Relaxed structures: amorphous Si80Al20 oxynitride with 48% N

A learned potential made each cell by melting and quenching, and DFT then relaxed it at 0 K.

A cell of the glass, with its volume free (Al8N30O33Si33), relaxed in r2SCAN+rVV10:
104
Lattice="10.722 0 0 0 10.722 0 0 0 10.722" pbc="T T T"
Si 9.729 5.314 0.147
Si 2.476 9.808 0.209
Si 7.981 9.756 0.335
N 4.037 6.479 0.45
Al 5.06 4.958 0.527
N 4.189 10.073 0.527
O 3.604 4.015 0.608
O 7.825 8.171 0.555
O 5.108 1.787 1.051
Al 0.571 2.695 1.096
N 2.222 1.927 1.23
O 10.264 1.329 1.323
Si 3.725 2.666 1.394
Si 9.091 7.43 1.398
O 10.38 8.392 1.646
N 9.261 5.701 1.73
N 1.725 10.001 1.756
O 1.533 6.609 1.892
Si 3.215 6.666 1.929
N 8.1 10.408 1.911
O 5.814 4.979 2.177
Si 4.407 9.631 2.218
Si 9.485 0.484 2.391
Si 2.216 0.769 2.482
N 3.824 8.061 2.692
Si 0.624 9.112 2.695
O 10.453 3.621 2.963
N 3.761 0.264 3.105
N 3.974 2.913 3.075
N 8.304 7.929 3.095
N 5.809 9.329 3.209
Si 7.49 9.437 3.2
Si 9.539 5.007 3.254
O 6.373 1.619 3.433
O 10.364 10.239 3.369
N 2.99 5.659 3.507
Si 1.37 6.451 3.546
O 9.025 1.622 3.566
O 1.363 1.423 3.661
Si 6.23 5.18 3.711
Si 4.745 1.527 3.759
N 1.27 8.172 4.003
Al 10.685 2.271 4.12
Si 3.553 4.174 4.09
N 7.964 5.188 4.059
Si 4.886 8.083 4.073
N 10.63 5.874 4.275
Si 7.765 6.921 4.3
Si 7.615 1.231 4.372
N 6.026 6.799 4.367
O 7.784 10.356 4.583
O 5.224 4.279 4.793
O 2.662 3.628 5.323
N 4.661 1.441 5.441
Si 2.088 8.529 5.479
N 3.866 8.684 5.45
O 7.681 2.257 5.617
O 8.553 7.455 5.73
O 10.69 1.855 5.774
Al 10.377 6.868 5.832
O 1.755 10.25 5.822
Al 3.712 10.68 5.923
Al 5.151 3.027 6.204
N 1.434 7.255 6.421
Si 0.892 0.851 6.608
O 6.246 8.432 6.871
Si 2.521 3.385 6.962
Si 7.869 2.321 7.222
Si 7.499 7.529 7.15
O 1.378 4.483 7.295
N 2.165 1.726 7.369
O 7.3 5.942 7.359
Al 4.579 8.614 7.377
N 4.056 3.708 7.54
O 6.327 2.856 7.602
O 10.634 0.256 7.74
Si 1.267 6.06 7.689
N 10.199 6.253 7.709
N 3.816 10.213 7.677
O 7.923 0.809 7.785
N 9.049 3.339 7.839
Al 8.684 5.13 7.964
O 8.447 8.146 8.304
Si 3.054 0.703 8.542
O 4.217 7.472 8.607
O 0.284 8.665 8.734
Si 5.013 3.127 8.808
Si 9.861 7.546 8.895
O 2.039 6.194 9.085
Si 0.159 10.224 9.161
N 4.389 1.571 9.33
Si 8.054 0.639 9.379
Si 9.199 3.297 9.563
N 1.776 0.047 9.659
O 5.724 4.112 9.85
O 8.473 4.814 9.779
Si 3.223 7.096 9.808
N 9.289 10.324 9.972
O 8.267 2.106 10.072
N 6.736 10.663 10.218
N 9.853 6.903 10.418
O 2.327 8.28 10.483
Si 5.171 0.631 10.601
N 10.507 3.786 10.578

A cell of the glass, with its volume free (Al8N28O30Si30), relaxed in r2SCAN+rVV10:
96
Lattice="10.429 0 0 0 10.429 0 0 0 10.429" pbc="T T T"
Al 8.284 7.988 0.135
Al 5.437 8.439 0.198
N 3.411 4.991 0.251
Si 4.486 3.637 0.376
N 0.237 4.508 0.595
O 2.192 7.918 0.638
O 8.017 0.336 0.865
Si 0.601 7.827 1.091
Si 2.733 1.384 1.187
O 1.194 1.961 1.25
N 6.039 3.8 1.153
Al 7.806 4.158 1.154
N 3.944 2.499 1.589
N 8.827 2.639 1.607
Si 0.048 3.028 1.562
Al 2.831 6.138 1.589
N 8.051 8.292 1.873
O 5.039 8.444 1.898
N 0.221 9.208 1.963
O 2.715 0.046 2.112
Si 10.249 5.327 2.091
O 1.011 6.497 2.103
Si 8.013 1.252 2.205
N 8.562 5.57 2.159
Si 5.445 2.785 2.442
N 6.501 1.567 2.945
Si 7.981 6.97 2.934
Si 9.157 9.1 2.894
N 0.238 4.001 3.028
N 3.946 6.127 2.991
Si 1.531 9.774 2.981
Si 5.009 7.483 3.173
O 6.489 6.87 3.53
N 8.62 0.219 3.573
O 2.054 8.405 3.722
O 5.146 3.653 3.777
N 9.267 7.67 3.92
O 0.868 0.371 3.969
Si 4.235 4.928 4.16
Si 9.855 3.968 4.52
O 4.468 8.268 4.516
Al 6.806 0.792 4.579
O 2.815 4.288 4.684
O 8.203 3.843 4.82
Al 9.992 0.932 4.938
Si 2.925 8.265 5.114
O 10.372 2.621 5.228
O 5.207 0.172 5.36
O 5.078 5.6 5.393
Si 9.728 7.006 5.431
O 2.727 1.711 5.546
N 10.382 5.359 5.457
Si 2.78 3.273 5.936
O 8.168 6.793 5.994
N 2.519 9.663 6.023
Si 3.645 0.514 6.14
N 7.79 1.469 6.054
Si 7.938 3.158 6.325
N 2.93 6.984 6.274
N 0.332 7.887 6.408
N 10.099 0.155 6.635
O 4.276 3.221 6.556
Si 4.482 6.439 6.628
O 5.607 7.72 6.947
N 7.474 9.309 6.892
Si 0.914 9.447 6.896
Al 5.667 9.666 6.932
O 1.643 3.761 7.009
Si 0.213 4.543 6.96
Si 8.477 0.266 7.147
Si 7.329 7.618 7.088
N 6.735 3.853 7.43
N 9.136 3.907 7.406
Al 1.579 7.145 7.579
N 4.465 0.477 7.66
Si 5.069 3.799 7.817
N 4.578 5.411 7.993
Si 7.891 4.844 8.19
O 0.401 5.636 8.307
O 7.61 6.49 8.298
N 1.434 8.928 8.468
O 8.192 0.736 8.7
O 2.834 6.953 8.962
Si 4.43 1.201 9.198
N 4.603 2.944 9.209
Si 4.09 5.991 9.491
Si 2.642 8.549 9.517
N 7.001 8.877 9.708
O 4.095 9.119 9.727
O 8.455 4.817 9.794
Si 10.059 5.514 9.832
Si 7.257 0.107 9.889
O 5.782 0.774 10.027
O 3.028 0.997 10.055
O 5.285 6.762 10.203
N 9.94 7.15 10.377

A cell of the glass, with its volume free (Al8N30O33Si33), relaxed in r2SCAN+rVV10:
104
Lattice="10.5434 0 0 0 10.5434 0 0 0 10.5434" pbc="T T T"
Si 4.059 2.756 0.126
Si 7.726 6.166 0.217
Al 6.826 0.889 0.307
O 4.37 4.297 0.643
N 6.88 4.678 0.553
N 2.861 7.808 1.209
Si 0.268 1.178 1.463
Al 1.98 6.134 1.483
Si 3.057 0.44 1.567
N 3.569 2.068 1.629
N 9.74 4.615 1.562
O 8.304 6.791 1.64
N 0.982 2.713 1.684
Si 5.603 4.763 1.678
O 9.556 9.319 2.006
O 1.444 0.188 2.123
N 6.629 0.981 2.168
O 0.381 6.919 2.166
N 9.366 1.724 2.252
O 5.68 6.285 2.254
Si 9.512 6.056 2.44
N 4.13 10.026 2.418
Si 2.406 3.105 2.473
Si 10.136 3.256 2.493
N 2.502 4.833 2.688
Si 3.278 8.539 2.751
N 6.822 8.802 2.827
Al 0.417 8.611 2.856
Si 5.76 10.26 2.952
Si 7.956 1.458 3.145
O 5.65 3.904 3.051
Si 8.471 9.183 3.203
Si 5.956 7.399 3.387
O 1.931 8.637 3.621
N 4.399 7.938 3.854
O 8.252 0.04 3.995
O 10.104 3.535 4.044
O 9.225 5.994 4.007
N 2.219 2.82 4.166
O 9.765 8.721 4.341
Si 2.476 4.558 4.401
O 7.664 2.201 4.558
Si 5.353 3.998 4.683
N 5.636 10.4 4.842
O 3.988 4.856 4.963
O 0.287 0.563 5.067
O 4.973 2.466 5.055
Al 10.077 4.89 5.109
N 6.393 7.481 5.097
Si 1.589 1.623 5.234
Si 5.141 8.707 5.207
N 2.885 0.549 5.42
N 1.34 5.307 5.4
Si 4.498 1.053 5.592
Al 7.473 0.72 5.666
N 6.547 4.671 5.668
Si 10.127 9.758 5.704
Si 6.598 6.266 6.28
O 1.089 2.551 6.54
N 8.641 10.024 6.505
O 4.255 8.841 6.606
N 9.35 4.177 6.74
O 0.677 8.993 6.687
Al 7.519 3.566 6.782
Si 1.72 5.813 6.958
O 7.968 6.568 7.04
N 6.96 1.827 7.107
O 2.784 7.022 7.124
Al 2.987 10.338 7.075
N 4.483 0.844 7.356
Si 10.374 3.012 7.425
O 5.379 6.507 7.384
N 0.334 6.445 7.667
Si 4.186 7.509 7.678
O 2.45 4.653 7.905
Al 9.194 5.762 7.903
O 9.634 1.709 7.98
O 1.758 0.342 8.131
Si 5.68 1.637 8.117
Si 0.455 8.068 8.078
Si 8.313 9.426 8.058
O 6.761 8.917 8.185
O 7.169 4.14 8.451
O 9.498 8.444 8.584
O 0.268 3.681 8.985
N 4.28 8.227 9.225
Si 1.896 4.079 9.303
O 1.578 8.359 9.252
O 8.331 10.498 9.33
Si 9.276 1.281 9.502
Si 1.852 0.954 9.596
Si 5.961 8.608 9.601
N 2.661 2.582 9.663
N 5.573 2.26 9.8
N 9.052 5.722 9.756
Si 7.07 3.456 9.894
O 6.727 7.31 10.206
Si 2.883 8.664 10.228
N 0.226 0.944 10.301
N 8.128 2.212 10.315
Si 10.308 4.906 10.491
N 1.439 5.222 10.49
O 5.993 9.935 10.499
N 2.879 10.421 10.497

A cell of the glass, with its volume free (Al8N30O33Si33), relaxed in r2SCAN+rVV10:
104
Lattice="10.524 0 0 0 10.524 0 0 0 10.524" pbc="T T T"
N 6.592 2.266 0.025
Si 2.852 7.745 0.021
Si 5.544 0.884 0.06
Si 6.629 3.97 0.065
N 5.185 4.885 0.15
Al 2.689 0.241 0.589
N 1.997 9.13 0.595
O 7.97 6.604 0.713
O 8.737 0.495 0.756
O 5.832 7.62 0.786
N 9.885 8.441 1.214
O 9.987 2.475 1.289
Si 5.132 6.187 1.267
Al 7.995 2.095 1.352
O 7.633 4.019 1.526
N 3.472 6.837 1.481
O 5.238 0.482 1.635
Al 1.963 5.37 1.869
Si 8.646 7.464 1.901
Si 9.172 9.907 1.89
Al 0.997 8.89 2.249
Si 0.29 2.972 2.649
O 0.457 4.572 2.571
N 0.079 10.451 2.644
N 5.95 5.656 2.697
N 7.949 8.876 2.677
O 1.897 2.452 2.791
O 4.693 2.892 2.784
N 1.274 6.917 2.843
Si 5.441 1.438 2.936
Si 7.585 5.007 2.909
N 7.171 1.726 2.996
N 8.882 6.182 2.989
Si 2.904 7.565 3.049
O 3.073 4.721 3.065
N 2.57 9.23 3.2
Si 3.269 3.201 3.568
Si 10.424 6.295 3.826
O 4.197 0.881 3.874
N 9.867 2.252 3.95
Si 7.095 8.699 4.125
Si 0.15 0.718 4.161
Si 5.307 6.173 4.189
Si 8.112 2.383 4.267
N 3.987 7.233 4.274
Si 3.032 10.377 4.34
N 7.834 4.123 4.4
O 6.187 10.038 4.396
O 6.57 7.221 4.47
O 10.13 7.84 4.512
N 1.693 0.792 4.929
O 9.609 10.34 4.986
O 5.074 5.014 5.289
N 10.299 5.31 5.254
N 3.35 3.014 5.385
O 7.601 1.471 5.567
Si 9.545 8.86 5.587
O 3.747 9.66 5.604
O 2.357 5.342 5.746
Si 6.917 0.029 5.8
Si 8.688 4.84 5.788
Si 3.936 8.091 5.772
N 7.768 8.899 5.801
Si 2.143 1.982 6.146
Si 3.75 4.585 6.178
Si 0.971 4.82 6.397
N 0.983 3.125 6.699
N 8.18 6.263 6.674
N 5.266 7.492 6.673
O 8.906 3.524 6.781
Si 6.969 7.478 6.878
O 2.852 7.643 6.92
O 10.307 0.973 7.108
N 10.176 8.686 7.127
O 6.064 10.515 7.167
O 2.547 1.088 7.499
Si 10.069 2.572 7.474
Al 9.812 6.878 7.55
N 4.001 5.266 7.811
Si 4.05 6.962 7.835
N 0.507 5.494 7.886
Si 9.891 10.162 7.92
O 8.337 0.014 8.189
Si 6.919 9.869 8.436
N 6.913 8.144 8.492
O 3.332 3.079 8.824
Si 2.869 1.604 9.007
O 9.853 2.48 9.069
O 9.353 7.179 9.235
N 4.171 7.741 9.384
O 10.479 10.088 9.445
Al 3.781 4.551 9.508
Si 0.967 5.536 9.539
O 7.677 4.75 9.551
N 1.477 7.111 9.807
Si 5.772 8.298 9.838
N 6.216 9.977 9.948
N 3.965 0.817 9.999
Si 8.765 5.859 10.049
Al 0.271 8.436 10.12
O 1.6 1.379 10.204
Al 10.304 1.38 10.343
O 10.167 5.14 10.446
O 2.183 4.789 10.486

A cell of the glass, with its volume free (Al8N30O33Si33), relaxed in r2SCAN+rVV10:
104
Lattice="10.7876 0 0 0 10.7876 0 0 0 10.7876" pbc="T T T"
Si 9.191 4.303 0.023
O 7.62 5.098 0.003
N 3.41 3.789 0.177
O 5.119 5.874 0.263
Si 6.599 6.521 0.333
N 8.854 8.872 0.543
N 6.002 3.043 0.607
O 2.53 6.523 0.559
O 3.076 9.67 0.619
Si 3.67 5.411 0.795
O 1.933 1.468 0.97
O 1.241 4.195 1.241
Al 10.478 8.165 1.161
Si 2.325 2.984 1.335
N 9.515 3.902 1.621
Al 2.12 10.649 1.661
O 10.637 6.525 1.782
N 6.998 7.148 1.866
Si 7.981 8.69 1.94
O 0.575 9.725 1.945
Si 0.064 4.957 2.065
Si 6.033 2.549 2.23
O 10.081 1.122 2.342
N 7.556 1.803 2.382
O 3.752 5.413 2.401
Si 9.076 2.436 2.54
N 5.092 1.181 2.599
N 6.69 9.496 2.672
O 4.431 8.182 2.929
N 2.952 2.891 2.956
Si 6.019 7.954 3.047
Si 10.238 10.417 2.966
N 9.218 8.984 3.122
Al 6.636 0.415 3.237
N 2.821 10.643 3.359
Si 3.666 1.357 3.486
Si 3.86 4.282 3.526
N 5.516 3.663 3.611
O 0.371 4.64 3.594
Si 3.525 9.168 3.894
O 9.204 2.943 4.078
O 2.349 8.025 4.138
O 10.143 10.599 4.623
Si 10.136 4.072 4.711
N 6.451 7.401 4.686
Si 9.01 9.361 4.81
N 3.349 5.2 4.95
O 6.814 1.643 5.017
N 4.121 1.674 5.144
Si 5.553 2.681 5.064
Si 2.461 6.74 5.137
N 4.637 9.638 5.216
N 9.177 5.4 5.271
O 0.952 6.258 5.423
Al 7.48 6.087 5.503
N 7.505 9.855 5.505
O 0.357 3.314 5.709
Si 6.114 8.813 5.655
N 9.67 8.155 5.78
Si 10.256 6.557 5.909
Si 4.288 0.301 6.167
N 5.338 3.802 6.351
O 3.055 7.425 6.442
Al 7.308 0.682 6.457
Si 3.722 4.481 6.456
O 2.766 0 6.824
N 5.604 0.561 7.236
Si 0.962 3.107 7.169
O 2.543 3.607 7.155
O 5.773 8.174 7.259
N 7.092 5.929 7.354
O 8.521 1.257 7.484
Si 9.786 8.351 7.472
N 10.286 6.723 7.641
Si 1.457 0.196 7.698
Si 5.894 4.749 7.667
O 4.363 5.574 7.658
N 0.604 1.595 7.847
Al 4.096 7.414 7.762
O 0.238 9.544 7.838
O 0.047 4.082 8.089
Si 7.087 7.459 8.209
N 8.34 8.655 8.212
Si 0.065 5.558 8.704
Al 9.549 1.558 8.806
Si 5.549 0.424 8.928
N 5.862 3.848 9.08
O 1.591 5.889 9.057
O 4.591 9.946 9.14
N 3.166 7.964 9.197
O 1.89 10.431 9.262
O 4.561 1.581 9.595
Si 0.331 9.725 9.593
O 6.923 0.022 9.683
O 10.067 0.113 9.812
N 6.689 7.593 9.828
N 8.666 2.987 9.861
Al 7.787 9.267 9.91
Si 3.29 9.48 9.864
Si 1.942 7.162 9.992
O 10.061 5.453 10.117
Si 4.744 3.052 10.231
Si 7.087 3.534 10.196
N 0.629 8.258 10.326
